Relaxed crystal structures

Ba2CrTaO6 (P63/mmc), relaxed in r2SCAN+U:
{"group": "P6_3/mmc", "cell": {"a": 5.749, "c": 18.85}, "sites": [["Ba", "2a", 0, 0, 0], ["Ba", "2c", "1/3", "2/3", 0.25], ["Ba", "4f", "1/3", "2/3", 0.6416], ["Cr", "4e", 0, 0, 0.183], ["Ta", "4f", "1/3", "2/3", 0.064], ["O", "6g", 0.5, 0, 0], ["O", "6h", 0.8496, 0.6992, 0.25], ["O", "12k", 0.1699, 0.3398, 0.1209]]}

Mg2ScCr3O8 (C2), relaxed in r2SCAN+U:
{"group": "C2", "cell": {"a": 8.463, "b": 8.433, "c": 8.428, "beta": 90.65}, "sites": [["Mg", "2a", 0, 0, 0], ["Mg", "2b", 0, 0.5, 0.5], ["Mg", "4c", 0.7501, 0.2465, 0.246], ["Cr", "4c", 0.1268, 0.3772, 0.1232], ["Cr", "4c", 0.3779, 0.1243, 0.1229], ["Cr", "4c", 0.3769, 0.3705, 0.3722], ["Sc", "4c", 0.1286, 0.1212, 0.3722], ["O", "4c", 0.1413, 0.1386, 0.1255], ["O", "4c", 0.8648, 0.8627, 0.1341], ["O", "4c", 0.8728, 0.6347, 0.359], ["O", "4c", 0.1393, 0.3693, 0.3621], ["O", "4c", 0.6128, 0.1135, 0.1119], ["O", "4c", 0.8885, 0.3861, 0.1142], ["O", "4c", 0.8827, 0.1082, 0.3793], ["O", "4c", 0.6141, 0.3742, 0.3878]]}

GaCrO3 (R3c), relaxed in r2SCAN+U:
{"group": "R3c", "cell": {"a": 5, "c": 13.482}, "sites": [["Ga", "6a", 0, 0, 0.1446], ["Cr", "6a", 0, 0, 0.35], ["O", "18b", 0.3025, -0.0012, 0.2525]]}

MgCoCrO4 (Imma), relaxed in r2SCAN+U:
{"group": "Imma", "cell": {"a": 5.809, "b": 5.817, "c": 8.236}, "sites": [["Mg", "4e", 0, 0.25, 0.3779], ["Cr", "4a", 0, 0, 0], ["Co", "4d", 0.25, 0.25, 0.75], ["O", "8h", 0, 0.9717, 0.2409], ["O", "8i", 0.2302, 0.25, 0.9837]]}

BiCrO3 (R3c), relaxed in r2SCAN+U:
{"group": "R3c", "cell": {"a": 5.522, "c": 13.589}, "sites": [["Bi", "6a", 0, 0, 0], ["Cr", "6a", 0, 0, 0.2221], ["O", "18b", 0.4427, 0.0168, 0.9617]]}

CrSbO3 (R3m), relaxed in r2SCAN+U:
{"group": "R3m", "cell": {"a": 5.556, "c": 7.022}, "sites": [["Cr", "3a", 0, 0, 0], ["Sb", "3a", 0, 0, 0.3992], ["O", "9b", 0.1779, 0.8221, 0.8657]]}

BiCrSiO5 (C2/c), relaxed in PBEsol:
{"group": "C2/c", "cell": {"a": 6.574, "b": 8.841, "c": 6.961, "beta": 113.37}, "sites": [["Bi", "4e", 0, 0.1789, 0.25], ["Cr", "4b", 0.5, 0, 0.5], ["Si", "4e", 0, 0.1806, 0.75], ["O", "4e", 0.5, 0.0784, 0.75], ["O", "8f", 0.1875, 0.0733, 0.9209], ["O", "8f", 0.397, 0.2109, 0.3859]]}

AlCr2Ta3O12 (I41md), relaxed in r2SCAN+U:
{"group": "I4_1md", "cell": {"a": 6.529, "c": 18.013}, "sites": [["Cr", "4a", 0, 0, 0.001], ["Cr", "4a", 0, 0, 0.1633], ["Ta", "4a", 0, 0, 0.3243], ["Al", "4a", 0, 0, 0.4943], ["Ta", "4a", 0, 0, 0.6644], ["Ta", "4a", 0, 0, 0.8367], ["O", "8b", 0, 0.3036, 0.9965], ["O", "8b", 0, 0.3022, 0.1634], ["O", "8b", 0, 0.3024, 0.332], ["O", "8b", 0, 0.2939, 0.4987], ["O", "8b", 0, 0.3048, 0.666], ["O", "8b", 0, 0.307, 0.8275]]}
